Relaxed structures from a DFT study of F on O's site in amorphous In-Ga oxide (In:Ga = 3:1)

They can include metastable forms and reference structures, such as a clean host or a free molecule. Learned potentials proposed many of the starting structures, and made any amorphous part.

A periodic cell (FGa18In54O107, charge +1), relaxed in r2SCAN:
180
Lattice="13.3473 0 0 0 13.3473 0 0 0 13.3473" pbc="T T T"
In 8.524 12.158 0.121
O 3.652 4.845 0.299
In 7.97 7.039 0.296
O 10.287 0.143 0.351
Ga 5.54 5.149 0.518
O 7.318 0.595 0.582
O 4.355 0.626 0.83
O 1.875 1.623 0.824
In 3.777 2.693 0.826
O 5.814 3.371 0.923
In 10.427 9.812 0.937
In 0.302 10.941 0.875
In 1.925 5.832 1.17
O 6.866 11.194 1.186
O 9.458 6.005 1.262
In 3.084 9.104 1.255
O 11.557 3.881 1.447
O 0.031 6.844 1.36
In 0.087 2.549 1.51
O 6.353 6.429 1.572
In 2.568 13.135 1.635
O 8.921 8.602 1.802
In 7.438 2.33 1.897
O 5.094 9.317 2.017
O 3.242 11.155 1.999
O 9.492 11.533 1.976
O 1.254 9.438 2.233
O 3.162 7.167 2.262
O 11.96 10.085 2.307
Ga 10.399 13.29 2.258
O 11.85 1.301 2.414
O 1.037 4.407 2.454
O 0.751 12.256 2.502
O 9.107 1.168 2.837
In 12.46 5.341 2.816
Ga 9.579 7.094 2.764
In 7.92 10.306 2.801
O 3.648 3.03 2.949
O 8.458 3.834 3.015
In 12.975 8.287 2.966
In 5.074 11.354 3.011
In 5.542 7.534 3.12
In 10.386 2.792 3.222
O 11.309 7.072 3.256
O 1.044 1.854 3.391
O 3.919 13.287 3.492
O 6.34 1.642 3.617
Ga 4.53 1.684 3.759
In 1.848 10.84 3.78
O 11.332 12.501 3.779
In 13.147 0.331 3.867
O 6.879 11.771 3.918
Ga 7.583 5.119 4
O 6.896 8.935 3.976
O 5.807 5.596 4.131
O 8.465 6.748 4.148
Ga 11.606 10.761 4.142
In 1.985 3.464 4.244
O 11.845 3.881 4.174
In 2.467 7.086 4.225
O 0.428 6.654 4.269
F 9.707 9.979 4.285
O 12.98 9.668 4.667
O 3.849 10.926 4.762
In 7.122 0.219 4.937
O 4.339 7.729 4.943
O 2.099 9.064 5.074
O 1.466 12.502 5.109
O 2.783 5.24 5.204
O 3.835 1.754 5.549
O 10.102 2.214 5.572
O 7.941 4.594 5.723
In 7.522 8.132 5.737
In 3.563 12.892 5.658
O 12.502 0.868 5.824
Ga 3.986 9.39 5.787
O 8.852 12.732 5.837
Ga 9.326 11.004 5.896
In 4.761 5.683 5.965
In 12.012 3.125 6.14
O 0.747 3.591 6.102
O 11.113 11.09 6.141
Ga 8.572 2.987 6.174
In 0.362 5.749 6.234
Ga 0.645 9.196 6.211
O 5.575 12.873 6.313
O 7.194 1.779 6.461
O 5.741 9.538 6.544
In 10.639 0.284 6.571
O 11.674 5.362 6.564
O 6.31 6.88 6.909
O 8.304 9.912 6.867
In 0.479 12.725 6.913
In 4.988 2.221 7.199
O 8.976 7.142 7.213
O 0.475 7.665 7.171
O 0.412 10.596 7.354
O 5.487 4.255 7.463
Ga 10.721 6.537 7.531
In 6.436 11.305 7.457
O 3.318 9.343 7.562
In 7.689 5.424 7.653
O 3.833 6.472 7.823
O 2.688 12.411 7.752
O 8.728 3.538 7.972
O 0.955 1.087 8.052
O 11.256 8.283 8.111
O 12.03 12.715 8.105
O 0.896 5.23 8.229
In 5.141 8.294 8.214
In 11.821 10.595 8.159
O 11.911 2.681 8.276
In 1.268 3.192 8.312
O 9.691 0.813 8.402
In 7.761 1.513 8.582
O 3.21 2.252 8.616
In 8.99 8.837 8.657
Ga 3.208 10.82 8.666
Ga 2.288 6.252 8.801
O 5.759 1.373 8.925
O 7.442 12.512 8.911
O 5.003 11.135 9.006
Ga 2.44 0.44 9.064
O 10.358 5.588 9.14
In 13.074 7.951 9.221
O 6.979 8.84 9.194
In 4.97 5.272 9.347
O 10.044 10.658 9.329
In 10.348 3.462 9.425
In 12.625 0.939 9.454
O 7.098 5.84 9.64
O 1.651 7.607 9.813
In 9.478 12.601 9.815
O 2.968 4.917 9.941
O 12.678 9.924 10.094
O 4.665 7.5 10.2
O 0.519 2.593 10.331
O 2.474 10.327 10.259
In 5.707 12.656 10.265
O 8.502 2.695 10.395
O 0.948 13.124 10.372
O 3.617 0.196 10.472
In 4.509 2.164 10.519
O 9.596 8.15 10.539
Ga 10.46 6.533 10.735
O 11.167 0.231 10.78
O 5.562 3.893 10.766
In 6.687 7.609 10.849
O 12.282 6.902 10.909
In 2.887 8.433 11.245
In 7.542 4.426 11.277
In 10.867 9.731 11.252
In 0.854 11.161 11.283
O 11.166 3.69 11.466
O 8.377 12.956 11.5
O 6.022 1.074 11.613
Ga 12.868 3.139 11.793
In 2.352 4.606 11.845
O 9.267 5.719 11.896
O 3.074 2.58 12.015
In 1.706 0.88 12.11
In 8.127 1.531 12.124
O 5.621 11.789 12.209
O 6.533 5.877 12.419
Ga 11.691 0.011 12.537
O 1.899 6.69 12.497
O 7.212 8.619 12.542
O 9.56 10.595 12.575
O 12.41 11.618 12.618
O 12.909 1.459 12.748
In 13.29 7.605 12.689
O 1.1 9.454 12.702
O 4.064 8.948 12.814
O 0.607 4.114 12.919
O 11.519 8.646 12.959
O 1.7 12.307 13.073
Ga 5.691 0.037 13.151
O 8.418 3.257 13.227
In 10.166 4.411 13.34
In 5.806 9.961 13.27

A periodic cell (FGa18In54O107, charge +1), relaxed in HSE06:
180
Lattice="13.3473 0 0 0 13.3473 0 0 0 13.3473" pbc="T T T"
In 8.557 12.164 0.118
O 10.326 0.122 0.349
O 3.641 4.825 0.316
In 7.933 7.034 0.303
Ga 5.535 5.133 0.531
O 7.321 0.597 0.581
O 4.36 0.625 0.833
O 1.876 1.616 0.853
In 3.773 2.681 0.854
In 10.432 9.809 0.929
In 0.322 10.946 0.879
O 5.804 3.363 0.959
O 6.923 11.16 1.129
In 1.925 5.858 1.167
O 9.422 6.004 1.246
In 3.109 9.109 1.292
O 11.547 3.899 1.429
O 0.037 6.857 1.354
In 0.087 2.556 1.507
O 6.308 6.452 1.559
In 2.592 13.118 1.633
O 8.928 8.605 1.792
In 7.428 2.309 1.923
O 5.113 9.326 2.037
O 3.254 11.148 2.027
O 9.506 11.529 1.969
O 1.263 9.45 2.233
Ga 10.422 13.295 2.245
O 3.138 7.179 2.272
O 11.969 10.075 2.289
O 11.866 1.318 2.404
O 1.031 4.426 2.431
O 0.777 12.262 2.503
Ga 9.58 7.094 2.746
O 9.139 1.191 2.793
In 12.457 5.343 2.803
In 7.922 10.312 2.776
O 3.643 2.996 2.979
O 8.442 3.824 3.019
In 12.982 8.287 2.955
In 5.57 7.547 3.141
In 5.059 11.338 3.059
In 10.387 2.807 3.192
O 11.317 7.069 3.209
O 1.002 1.904 3.409
O 3.914 13.272 3.51
O 6.344 1.602 3.637
O 11.371 12.494 3.739
Ga 4.534 1.658 3.788
In 1.846 10.846 3.788
In 13.155 0.344 3.855
O 6.877 11.784 3.865
Ga 7.602 5.12 4.017
O 6.932 8.936 3.981
O 5.833 5.625 4.145
O 8.485 6.745 4.143
Ga 11.605 10.758 4.124
In 1.969 3.502 4.218
O 11.806 3.908 4.164
In 2.463 7.092 4.232
O 0.433 6.651 4.277
F 9.711 10 4.279
O 12.968 9.654 4.652
O 3.837 10.914 4.784
O 4.332 7.736 4.937
In 7.102 0.185 4.975
O 2.087 9.065 5.079
O 1.473 12.5 5.116
O 2.809 5.242 5.177
O 3.88 1.696 5.588
O 10.095 2.227 5.588
O 7.94 4.587 5.736
In 7.526 8.14 5.747
In 3.571 12.87 5.684
O 12.487 0.862 5.804
Ga 3.98 9.38 5.805
O 8.876 12.737 5.806
Ga 9.337 11.01 5.9
In 4.766 5.697 5.96
In 12 3.138 6.121
O 0.726 3.611 6.086
O 11.118 11.078 6.132
Ga 8.56 2.979 6.193
In 0.347 5.764 6.247
Ga 0.622 9.198 6.202
O 5.591 12.79 6.312
O 7.189 1.766 6.476
In 10.629 0.318 6.583
O 11.677 5.371 6.58
O 5.74 9.521 6.561
O 6.318 6.879 6.901
O 8.309 9.917 6.866
In 0.464 12.733 6.895
In 4.98 2.244 7.223
O 8.977 7.146 7.224
O 0.458 7.676 7.176
O 0.389 10.605 7.332
O 5.462 4.264 7.448
Ga 10.725 6.548 7.543
In 6.431 11.271 7.501
O 3.325 9.338 7.574
In 7.693 5.436 7.652
O 3.851 6.469 7.844
O 2.688 12.405 7.761
O 0.953 1.08 8.042
O 8.707 3.546 7.985
O 11.26 8.285 8.119
O 12.03 12.728 8.086
O 11.842 2.646 8.245
O 0.96 5.218 8.202
In 5.141 8.282 8.222
In 11.813 10.618 8.154
In 1.272 3.182 8.285
O 9.643 0.768 8.397
In 7.749 1.517 8.596
O 3.195 2.259 8.627
In 8.993 8.843 8.658
Ga 3.202 10.814 8.673
Ga 2.306 6.258 8.831
O 5.757 1.391 8.922
O 4.992 11.108 9.028
O 7.411 12.488 8.951
Ga 2.434 0.439 9.068
O 10.368 5.588 9.141
In 13.081 7.985 9.226
O 6.987 8.813 9.19
In 4.972 5.247 9.34
O 10.04 10.664 9.317
In 12.625 0.944 9.439
In 10.339 3.473 9.424
O 7.074 5.836 9.634
O 1.649 7.615 9.822
In 9.463 12.592 9.828
O 2.991 4.952 9.988
O 12.667 9.945 10.083
O 4.655 7.533 10.21
O 0.468 2.621 10.271
O 2.452 10.328 10.26
In 5.68 12.637 10.275
O 3.643 0.188 10.441
O 8.497 2.695 10.394
O 0.969 13.152 10.39
In 4.509 2.147 10.533
O 9.614 8.155 10.523
O 5.574 3.868 10.742
Ga 10.469 6.537 10.731
O 11.187 0.205 10.758
In 6.663 7.598 10.842
O 12.286 6.93 10.905
In 10.872 9.715 11.241
In 7.543 4.427 11.27
In 2.879 8.45 11.259
In 0.856 11.176 11.289
O 11.159 3.685 11.459
O 8.408 12.979 11.521
O 6.018 1.057 11.614
Ga 12.864 3.14 11.767
In 2.361 4.595 11.866
O 9.271 5.712 11.875
O 3.063 2.557 12.019
In 1.695 0.877 12.146
In 8.096 1.541 12.121
O 5.606 11.788 12.215
O 6.529 5.849 12.427
Ga 11.706 0.008 12.515
O 1.892 6.687 12.507
O 7.18 8.591 12.532
O 9.604 10.613 12.565
O 12.463 11.64 12.624
O 12.924 1.461 12.72
In 13.292 7.62 12.689
O 1.083 9.464 12.686
O 4.04 8.984 12.834
O 0.61 4.095 12.893
O 11.523 8.652 12.951
O 1.731 12.309 13.085
Ga 5.699 0.029 13.159
O 8.406 3.264 13.201
In 10.146 4.412 13.326
In 5.806 9.962 13.259

A periodic cell (FGa18In54O107, charge -1), relaxed in r2SCAN:
180
Lattice="13.3473 0 0 0 13.3473 0 0 0 13.3473" pbc="T T T"
In 10.153 4.436 0.017
In 5.834 9.94 0.005
In 8.496 12.112 0.16
O 10.255 0.181 0.332
O 3.646 4.841 0.284
In 7.967 7.064 0.347
Ga 5.533 5.143 0.523
O 7.317 0.585 0.616
O 4.339 0.635 0.822
O 1.861 1.618 0.835
In 3.758 2.695 0.822
O 5.803 3.364 0.924
In 0.281 10.93 0.869
In 10.41 9.768 0.958
In 1.915 5.821 1.162
In 3.068 9.076 1.239
O 9.442 6.006 1.302
O 0.041 6.837 1.341
O 6.938 11.103 1.298
O 11.556 3.855 1.444
In 0.074 2.52 1.535
O 6.331 6.42 1.581
In 2.564 13.121 1.638
O 8.885 8.606 1.82
In 7.43 2.335 1.919
O 5.044 9.276 2.015
O 3.233 11.146 1.977
O 9.552 11.547 1.972
O 1.278 9.392 2.244
O 12.049 10.098 2.177
Ga 10.409 13.286 2.248
O 3.163 7.126 2.263
O 11.844 1.283 2.427
O 1.037 4.386 2.453
O 0.761 12.255 2.493
O 9.106 1.164 2.835
In 12.472 5.304 2.804
Ga 9.59 7.152 2.806
O 3.619 3.045 2.935
O 8.454 3.833 3.041
In 12.938 8.296 2.956
In 5.054 11.296 2.988
In 5.547 7.522 3.142
In 8.051 10.419 3.067
In 10.373 2.781 3.245
O 11.337 6.989 3.194
O 1.012 1.847 3.425
O 3.866 13.315 3.49
O 6.31 1.711 3.643
Ga 4.497 1.698 3.752
In 1.798 10.814 3.787
O 11.35 12.457 3.752
In 13.138 0.292 3.884
O 6.745 11.914 3.9
Ga 7.595 5.138 4.021
O 6.814 8.968 3.994
O 5.806 5.571 4.144
F 10.375 9.256 4.106
O 11.85 3.851 4.185
O 8.436 6.785 4.153
In 2.458 7.077 4.222
Ga 11.54 10.708 4.191
In 1.98 3.447 4.27
O 0.416 6.661 4.271
O 13.09 9.785 4.615
O 3.812 10.927 4.758
In 7.059 0.284 4.988
O 4.33 7.715 4.957
O 2.117 9.034 5.103
O 1.442 12.503 5.125
O 2.772 5.23 5.208
O 3.787 1.796 5.541
O 10.071 2.193 5.58
Ga 9.089 10.976 5.556
In 3.532 12.899 5.639
O 7.979 4.623 5.742
O 12.44 0.831 5.836
In 7.513 8.222 5.764
Ga 3.976 9.392 5.794
In 4.754 5.696 5.971
O 8.683 12.748 5.992
In 11.994 3.067 6.148
O 0.722 3.579 6.114
O 10.913 11.117 6.084
Ga 8.571 3.003 6.204
In 0.32 5.741 6.227
Ga 0.641 9.195 6.199
O 5.506 12.943 6.381
In 10.563 0.167 6.546
O 7.149 1.847 6.492
O 11.636 5.361 6.563
O 5.717 9.578 6.561
O 6.304 6.909 6.912
O 8.286 9.981 6.937
In 0.445 12.702 6.929
In 4.961 2.218 7.199
O 8.96 7.168 7.233
O 0.449 7.665 7.156
O 0.327 10.579 7.338
In 6.484 11.357 7.45
O 5.461 4.265 7.467
Ga 10.702 6.553 7.534
O 3.307 9.355 7.582
In 7.685 5.457 7.661
O 3.818 6.486 7.822
O 2.655 12.401 7.768
O 0.928 1.08 8.047
O 8.717 3.558 8.001
O 11.247 8.3 8.101
In 11.7 10.57 8.07
O 11.989 12.687 8.11
O 0.879 5.237 8.22
In 5.133 8.309 8.225
O 11.937 2.72 8.299
In 1.231 3.192 8.324
O 9.7 0.853 8.413
In 7.752 1.522 8.599
O 3.177 2.244 8.63
In 8.948 8.879 8.669
Ga 3.234 10.837 8.681
Ga 2.269 6.263 8.789
O 5.747 1.425 8.94
O 5.029 11.149 9.01
O 7.428 12.573 8.959
Ga 2.422 0.438 9.072
O 10.351 5.597 9.146
In 13.065 7.994 9.212
O 6.944 8.821 9.241
In 4.952 5.269 9.346
In 12.598 0.937 9.435
In 10.342 3.469 9.438
O 10.022 10.678 9.377
O 7.081 5.823 9.653
O 1.642 7.624 9.799
In 9.473 12.63 9.818
O 2.943 4.914 9.922
O 12.657 9.947 10.067
O 4.639 7.476 10.21
O 0.508 2.585 10.347
O 2.479 10.341 10.268
In 5.713 12.644 10.309
O 8.498 2.689 10.428
O 0.939 13.135 10.367
O 3.623 0.183 10.472
In 4.508 2.155 10.534
O 9.598 8.163 10.526
Ga 10.457 6.549 10.739
O 11.145 0.288 10.786
O 5.524 3.91 10.802
O 12.289 6.896 10.887
In 6.654 7.583 10.882
In 2.879 8.438 11.247
In 7.529 4.411 11.293
In 10.863 9.754 11.255
In 0.826 11.161 11.261
O 11.156 3.691 11.482
O 8.389 12.932 11.535
O 6.038 1.076 11.627
Ga 12.857 3.141 11.806
In 2.349 4.61 11.832
O 9.267 5.72 11.898
O 3.056 2.573 12.015
In 1.679 0.88 12.118
In 8.193 1.504 12.169
O 5.672 11.782 12.276
O 6.542 5.872 12.438
Ga 11.669 0.019 12.535
O 1.905 6.698 12.483
O 7.204 8.607 12.553
O 9.555 10.577 12.601
O 12.397 11.633 12.579
In 13.275 7.599 12.68
O 1.077 9.453 12.686
O 12.898 1.464 12.766
O 4.07 8.972 12.802
O 0.608 4.131 12.909
O 11.479 8.602 12.933
O 1.681 12.305 13.065
Ga 5.698 0.059 13.17
O 8.418 3.251 13.253

A periodic cell (FGa18In54O107, charge -1), relaxed in HSE06:
180
Lattice="13.3473 0 0 0 13.3473 0 0 0 13.3473" pbc="T T T"
In 10.133 4.431 0
In 5.84 9.939 0.014
In 8.531 12.114 0.165
O 10.293 0.172 0.327
O 3.636 4.821 0.294
In 7.935 7.068 0.366
Ga 5.531 5.126 0.528
O 7.319 0.587 0.619
O 4.341 0.641 0.824
O 1.86 1.612 0.866
In 3.751 2.687 0.852
In 10.421 9.761 0.944
In 0.303 10.932 0.868
O 5.792 3.356 0.96
In 1.916 5.848 1.151
O 9.405 5.992 1.28
O 0.053 6.851 1.328
In 3.092 9.077 1.272
O 7.009 11.058 1.262
O 11.55 3.861 1.421
In 0.067 2.518 1.532
O 6.285 6.441 1.565
In 2.592 13.105 1.642
O 8.909 8.596 1.807
In 7.419 2.311 1.949
O 5.059 9.276 2.028
O 3.255 11.14 1.996
O 9.585 11.547 1.954
O 12.094 10.073 2.094
Ga 10.436 13.279 2.235
O 3.148 7.127 2.269
O 1.305 9.389 2.261
O 11.859 1.286 2.422
O 1.032 4.403 2.423
O 0.795 12.26 2.494
O 9.14 1.177 2.797
In 12.473 5.298 2.783
Ga 9.597 7.138 2.784
In 12.93 8.308 2.939
O 3.61 3.015 2.966
In 5.044 11.261 3.029
O 8.44 3.816 3.052
O 11.351 6.972 3.127
In 8.079 10.442 3.087
In 10.372 2.785 3.224
In 5.567 7.524 3.16
O 0.963 1.898 3.446
O 3.847 13.307 3.51
O 6.308 1.683 3.668
O 11.401 12.435 3.717
Ga 4.495 1.675 3.783
In 1.79 10.815 3.796
O 6.733 11.957 3.82
In 13.152 0.296 3.874
Ga 7.612 5.138 4.04
O 6.823 8.962 3.997
O 8.455 6.777 4.14
F 10.496 9.213 4.076
In 1.956 3.491 4.238
O 11.813 3.872 4.173
O 5.827 5.589 4.157
In 2.447 7.084 4.221
O 0.414 6.665 4.279
Ga 11.538 10.719 4.26
O 13.111 9.804 4.598
O 3.797 10.909 4.773
In 7.032 0.25 5.021
O 4.318 7.714 4.952
O 2.111 9.027 5.12
O 1.448 12.503 5.136
O 2.789 5.234 5.179
Ga 9.068 10.978 5.534
O 3.835 1.732 5.584
O 10.062 2.207 5.601
In 3.542 12.875 5.659
O 12.42 0.823 5.817
O 7.977 4.619 5.76
In 7.498 8.252 5.776
Ga 3.964 9.378 5.812
In 4.755 5.715 5.964
O 8.7 12.762 5.97
In 11.982 3.074 6.127
O 0.698 3.601 6.097
O 10.898 11.111 6.095
Ga 8.556 2.996 6.227
In 0.301 5.76 6.237
Ga 0.628 9.199 6.195
O 5.524 12.848 6.379
O 7.139 1.835 6.508
In 10.548 0.192 6.56
O 11.636 5.385 6.571
O 5.706 9.559 6.58
O 6.311 6.911 6.906
In 0.432 12.713 6.916
O 8.266 10.004 6.961
In 4.954 2.252 7.222
O 8.96 7.189 7.24
O 0.428 7.678 7.163
O 0.297 10.592 7.317
O 5.427 4.28 7.45
Ga 10.704 6.58 7.537
In 6.479 11.322 7.498
O 3.313 9.354 7.598
In 7.696 5.481 7.658
O 3.834 6.489 7.841
O 2.656 12.398 7.78
O 0.923 1.076 8.037
O 8.693 3.568 8.017
O 11.253 8.317 8.106
In 11.689 10.592 8.075
O 11.989 12.702 8.095
O 0.944 5.228 8.187
In 5.13 8.298 8.238
O 11.869 2.695 8.266
In 1.235 3.187 8.296
O 9.655 0.815 8.417
In 7.736 1.517 8.612
O 3.159 2.251 8.642
In 8.936 8.892 8.672
Ga 3.229 10.835 8.692
Ga 2.286 6.274 8.816
O 5.742 1.459 8.936
O 5.023 11.119 9.038
O 7.394 12.563 9.004
Ga 2.418 0.442 9.076
O 10.356 5.604 9.135
In 13.07 8.025 9.216
O 6.942 8.792 9.248
In 4.953 5.247 9.338
In 12.596 0.949 9.42
In 10.329 3.485 9.433
O 10.015 10.689 9.373
O 7.055 5.819 9.644
O 1.64 7.638 9.805
In 9.458 12.626 9.839
O 2.963 4.947 9.96
O 12.646 9.965 10.06
O 4.625 7.501 10.223
O 0.46 2.618 10.284
O 2.458 10.346 10.271
In 5.686 12.617 10.332
O 3.655 0.173 10.439
O 8.49 2.687 10.429
O 0.963 13.168 10.385
In 4.51 2.139 10.549
O 9.61 8.165 10.501
Ga 10.464 6.554 10.727
O 11.165 0.268 10.763
O 5.531 3.892 10.785
O 12.295 6.914 10.871
In 6.625 7.568 10.884
In 10.861 9.734 11.24
In 7.53 4.413 11.28
In 2.866 8.455 11.266
In 0.827 11.178 11.265
O 11.15 3.684 11.468
O 6.034 1.056 11.631
O 8.415 12.952 11.561
Ga 12.856 3.147 11.776
In 2.358 4.6 11.846
O 9.277 5.702 11.866
O 3.044 2.549 12.018
In 1.669 0.875 12.158
In 8.158 1.514 12.168
O 5.66 11.778 12.295
O 6.545 5.847 12.444
Ga 11.684 0.021 12.513
O 1.9 6.699 12.486
O 7.174 8.58 12.55
O 9.601 10.597 12.588
O 12.454 11.664 12.575
O 12.915 1.472 12.738
In 13.271 7.613 12.677
O 1.06 9.46 12.668
O 4.052 9.005 12.821
O 0.612 4.123 12.873
O 11.462 8.581 12.903
O 1.716 12.308 13.076
Ga 5.705 0.052 13.185
O 8.407 3.253 13.233
